Relaxed crystal structures

CuS (Cmcm), relaxed in r2SCAN+rVV10:
{"group": "Cmcm", "cell": {"a": 3.727, "b": 6.558, "c": 16.195}, "sites": [["Cu", "4c", 0, 0.1157, 0.25], ["Cu", "8f", 0, 0.1605, 0.608], ["S", "4c", 0, 0.7861, 0.25], ["S", "8f", 0, 0.4939, 0.5648]]}

I (Cmcm), relaxed in r2SCAN+rVV10:
{"group": "Cmcm", "cell": {"a": 2.928, "b": 15.951, "c": 21.275}, "sites": [["I", "4c", 0, 0.0625, 0.25], ["I", "4c", 0, 0.8236, 0.25], ["I", "8f", 0, 0.1926, 0.0885], ["I", "8f", 0, 0.4353, 0.0774]]}

C (P63/mmc), relaxed in r2SCAN+rVV10:
{"group": "P6_3/mmc", "cell": {"a": 2.455, "c": 6.691}, "sites": [["C", "2b", 0, 0, 0.25], ["C", "2c", "1/3", "2/3", 0.25]]}

RbPt (Cmcm), relaxed in r2SCAN+rVV10:
{"group": "Cmcm", "cell": {"a": 5.214, "b": 10.682, "c": 4.727}, "sites": [["Rb", "4c", 0, 0.3486, 0.25], ["Pt", "4c", 0, 0.0322, 0.25]]}

KAu (Cmcm), relaxed in r2SCAN+rVV10:
{"group": "Cmcm", "cell": {"a": 4.482, "b": 11.793, "c": 4.712}, "sites": [["K", "4c", 0, 0.3575, 0.25], ["Au", "4c", 0, 0.0687, 0.25]]}

K3PtAu2 (Cmcm), relaxed in r2SCAN+rVV10:
{"group": "Cmcm", "cell": {"a": 5.4, "b": 9.364, "c": 15.377}, "sites": [["K", "4c", 0, 0.2807, 0.25], ["K", "8f", 0, 0.6302, 0.1049], ["Pt", "4c", 0, -0.0563, 0.25], ["Au", "8f", 0, 0.9635, 0.0824]]}

K3Au2Hg (Cmcm), relaxed in r2SCAN+rVV10:
{"group": "Cmcm", "cell": {"a": 4.587, "b": 12.032, "c": 14.268}, "sites": [["K", "4c", 0, 0.3537, 0.25], ["K", "8f", 0, 0.6436, 0.0738], ["Hg", "4c", 0, 0.0669, 0.25], ["Au", "8f", 0, 0.9354, 0.0836]]}

RbK2Hg3 (Cmcm), relaxed in r2SCAN+rVV10:
{"group": "Cmcm", "cell": {"a": 4.938, "b": 12.623, "c": 14.903}, "sites": [["Rb", "4c", 0, 0.3483, 0.25], ["K", "8f", 0, 0.6439, 0.0828], ["Hg", "4c", 0, 0.0602, 0.25], ["Hg", "8f", 0, 0.9341, 0.0813]]}

RbKAu4 (Cmcm), relaxed in r2SCAN+rVV10:
{"group": "Cmcm", "cell": {"a": 4.673, "b": 13.614, "c": 10.599}, "sites": [["Rb", "4c", 0, 0.0061, 0.25], ["K", "4c", 0, 0.2684, 0.25], ["Au", "8f", 0, 0.1956, 0.9758], ["Au", "8f", 0, 0.4032, 0.9972]]}

AgS (Cmcm), relaxed in PBE:
{"group": "Cmcm", "cell": {"a": 4.149, "b": 7.365, "c": 17.691}, "sites": [["Ag", "4c", 0, 0.0923, 0.25], ["Ag", "8f", 0, 0.1601, 0.6065], ["S", "4c", 0, 0.7639, 0.25], ["S", "8f", 0, 0.4947, 0.5586]]}

CuS (Cmcm), relaxed in PBE:
{"group": "Cmcm", "cell": {"a": 3.778, "b": 6.639, "c": 16.437}, "sites": [["Cu", "4c", 0, 0.1168, 0.25], ["Cu", "8f", 0, 0.1614, 0.6079], ["S", "4c", 0, 0.7871, 0.25], ["S", "8f", 0, 0.4948, 0.5645]]}

LiB (P63/mmc), relaxed in r2SCAN+rVV10:
{"group": "P6_3/mmc", "cell": {"a": 3.998, "c": 3.106}, "sites": [["Li", "2c", "1/3", "2/3", 0.25], ["B", "2a", 0, 0, 0]]}

Li3B2H (Cmcm), relaxed in PBE:
{"group": "Cmcm", "cell": {"a": 3.063, "b": 8.124, "c": 10.001}, "sites": [["Li", "4c", 0, 0.2716, 0.25], ["H", "4c", 0, 0.498, 0.25], ["Li", "8f", 0, 0.9983, 0.1148], ["B", "8f", 0, 0.2604, -0.004]]}

Cu3Se2S (Cmcm), relaxed in r2SCAN+rVV10:
{"group": "Cmcm", "cell": {"a": 3.799, "b": 6.834, "c": 16.844}, "sites": [["Cu", "4c", 0, 0.087, 0.25], ["Cu", "8f", 0, 0.1544, 0.6182], ["S", "4c", 0, 0.7619, 0.25], ["Se", "8f", 0, 0.4857, 0.5706]]}
